Relaxed surfaces of VMg4O5 (C2/m)

Miller indices refer to the conventional cell with roughly a = 9.9 Å, b = 3.0 Å, c = 7.3 Å, beta = 119.5°. A slab's termination, or an adsorbate's site, needn't be the most stable one. Unless it was free, the lattice is the bulk crystal's, which may come from another functional.

A (31-2) slab with OH added as an adsorbate (HMg16O21V4, net moment 1 μB), relaxed in r2SCAN+U with the first 10 atoms held:
42
Lattice="-0.0123 6.6813 0 -6.7031 0 0 0 0 20.9854" pbc="T T F"
O -6.025 2.053 5.997
V -0.001 0.019 6.085
O -2.053 0.681 6.082
Mg -4.028 1.341 6.107
Mg -1.363 2.668 6.113
O -3.367 3.336 6.072
Mg -5.373 4.02 6.095
O -0.707 4.638 6.081
Mg -2.691 5.333 6.123
O -4.668 6.004 6.069
Mg -2.025 0.649 8.19
O -4.014 1.309 8.198
V -6.049 1.989 8.173
O -1.386 2.66 8.195
Mg -3.375 3.326 8.185
O -5.368 4.034 8.154
Mg -0.697 4.647 8.184
O -2.706 5.329 8.201
Mg -4.707 6.003 8.18
O -0.033 6.619 8.209
O -2.022 0.638 10.286
Mg -4.041 1.306 10.305
O -6.071 1.934 10.328
Mg -1.36 2.633 10.298
O -3.347 3.3 10.285
V -5.388 3.973 10.306
O -0.728 4.646 10.289
Mg -2.718 5.322 10.285
O -4.711 6.016 10.327
Mg -0.027 6.638 10.3
Mg -2.047 0.644 12.368
O -4.031 1.326 12.377
Mg -6.047 1.953 12.403
O -1.362 2.633 12.415
Mg -3.377 3.296 12.373
Mg -0.698 4.62 12.366
O -2.743 5.318 12.353
O -0.012 6.61 12.366
O -5.398 3.942 12.47
V -4.721 5.975 12.585
O -4.686 6.08 14.428
H -4.958 5.28 14.89

A (31-2) slab with O2H added as an adsorbate (HMg16O22V4, net moment 1 μB), relaxed in r2SCAN+U with the first 10 atoms held:
43
Lattice="-0.0123 6.6813 0 -6.7031 0 0 0 0 20.9854" pbc="T T F"
O -6.025 2.053 5.997
V -0.001 0.019 6.085
O -2.053 0.681 6.082
Mg -4.028 1.341 6.107
Mg -1.363 2.668 6.113
O -3.367 3.336 6.072
Mg -5.373 4.02 6.095
O -0.707 4.638 6.081
Mg -2.691 5.333 6.123
O -4.668 6.004 6.069
Mg -2.021 0.649 8.193
O -4.015 1.305 8.197
V -6.051 1.989 8.173
O -1.385 2.663 8.195
Mg -3.372 3.327 8.182
O -5.368 4.034 8.15
Mg -0.696 4.649 8.186
O -2.707 5.332 8.203
Mg -4.712 6.002 8.179
O -0.032 6.62 8.211
O -2.02 0.639 10.299
Mg -4.032 1.308 10.286
O -6.078 1.938 10.325
Mg -1.365 2.625 10.307
O -3.345 3.299 10.273
V -5.385 3.975 10.296
O -0.717 4.652 10.29
Mg -2.705 5.329 10.284
O -4.723 6.012 10.336
Mg -0.042 6.647 10.323
O -4.07 1.321 12.316
O -2.72 5.29 12.322
Mg -6.061 1.966 12.389
O -1.359 2.643 12.43
Mg -3.367 3.298 12.355
Mg -0.687 4.636 12.364
O -6.707 6.629 12.426
Mg -2.064 0.631 12.499
O -5.368 3.984 12.455
V -4.667 6.004 12.549
O -4.366 6.17 14.374
O -3.073 0.236 14.579
H -2.694 6.367 15.269

A (31-2) slab with O2H added as an adsorbate (HMg16O22V4, net moment 1 μB), relaxed in r2SCAN+U with the first 10 atoms held:
43
Lattice="-0.0123 6.6813 0 -6.7031 0 0 0 0 20.9854" pbc="T T F"
O -6.025 2.053 5.997
V -0.001 0.019 6.085
O -2.053 0.681 6.082
Mg -4.028 1.341 6.107
Mg -1.363 2.668 6.113
O -3.367 3.336 6.072
Mg -5.373 4.02 6.095
O -0.707 4.638 6.081
Mg -2.691 5.333 6.123
O -4.668 6.004 6.069
O -5.366 4.036 8.14
Mg -2.025 0.65 8.194
O -4.014 1.307 8.202
V -6.049 1.989 8.176
O -1.386 2.661 8.197
Mg -3.375 3.322 8.186
Mg -0.697 4.648 8.181
O -2.709 5.329 8.204
Mg -4.707 6.006 8.178
O -0.032 6.62 8.211
O -2.02 0.643 10.291
Mg -4.037 1.316 10.322
O -6.074 1.925 10.333
Mg -1.374 2.638 10.309
O -3.35 3.29 10.304
V -5.386 3.964 10.278
O -0.726 4.648 10.279
Mg -2.717 5.308 10.283
O -4.712 6.024 10.336
Mg -0.027 6.637 10.306
O -2.706 5.332 12.32
Mg -2.038 0.639 12.363
O -4.05 1.278 12.423
Mg -6.053 1.947 12.391
O -1.363 2.628 12.439
O -5.416 3.955 12.375
Mg -0.708 4.62 12.352
O -6.71 6.603 12.407
Mg -3.387 3.324 12.519
V -4.702 5.907 12.55
O -4.497 5.628 14.377
O -3.916 4.265 14.597
H -3.277 4.484 15.288

A (31-2) slab with O2H added as an adsorbate (HMg16O22V4, net moment 1 μB), relaxed in r2SCAN+U with the first 10 atoms held:
43
Lattice="-0.0123 6.6813 0 -6.7031 0 0 0 0 20.9854" pbc="T T F"
O -6.025 2.053 5.997
V -0.001 0.019 6.085
O -2.053 0.681 6.082
Mg -4.028 1.341 6.107
Mg -1.363 2.668 6.113
O -3.367 3.336 6.072
Mg -5.373 4.02 6.095
O -0.707 4.638 6.081
Mg -2.691 5.333 6.123
O -4.668 6.004 6.069
Mg -2.024 0.649 8.189
O -4.016 1.309 8.197
V -6.05 1.991 8.176
O -1.386 2.661 8.194
Mg -3.371 3.33 8.186
O -5.367 4.033 8.155
Mg -0.698 4.647 8.186
O -2.707 5.33 8.201
Mg -4.706 5.999 8.178
O -0.029 6.619 8.208
O -2.022 0.64 10.27
Mg -4.048 1.32 10.286
O -6.071 1.938 10.341
Mg -1.348 2.633 10.307
O -3.343 3.309 10.287
V -5.39 3.969 10.31
O -0.73 4.643 10.288
Mg -2.715 5.322 10.292
O -4.707 6.005 10.333
Mg -0.031 6.648 10.294
Mg -2.035 0.644 12.34
O -4.018 1.304 12.313
O -0.046 6.603 12.331
O -1.366 2.638 12.434
Mg -3.377 3.313 12.372
Mg -0.703 4.624 12.37
O -2.738 5.332 12.39
Mg -6.039 1.935 12.52
O -5.384 3.987 12.469
V -4.749 6.029 12.545
O -4.883 6.345 14.37
O -5.46 1.031 14.577
H -6.112 0.807 15.252
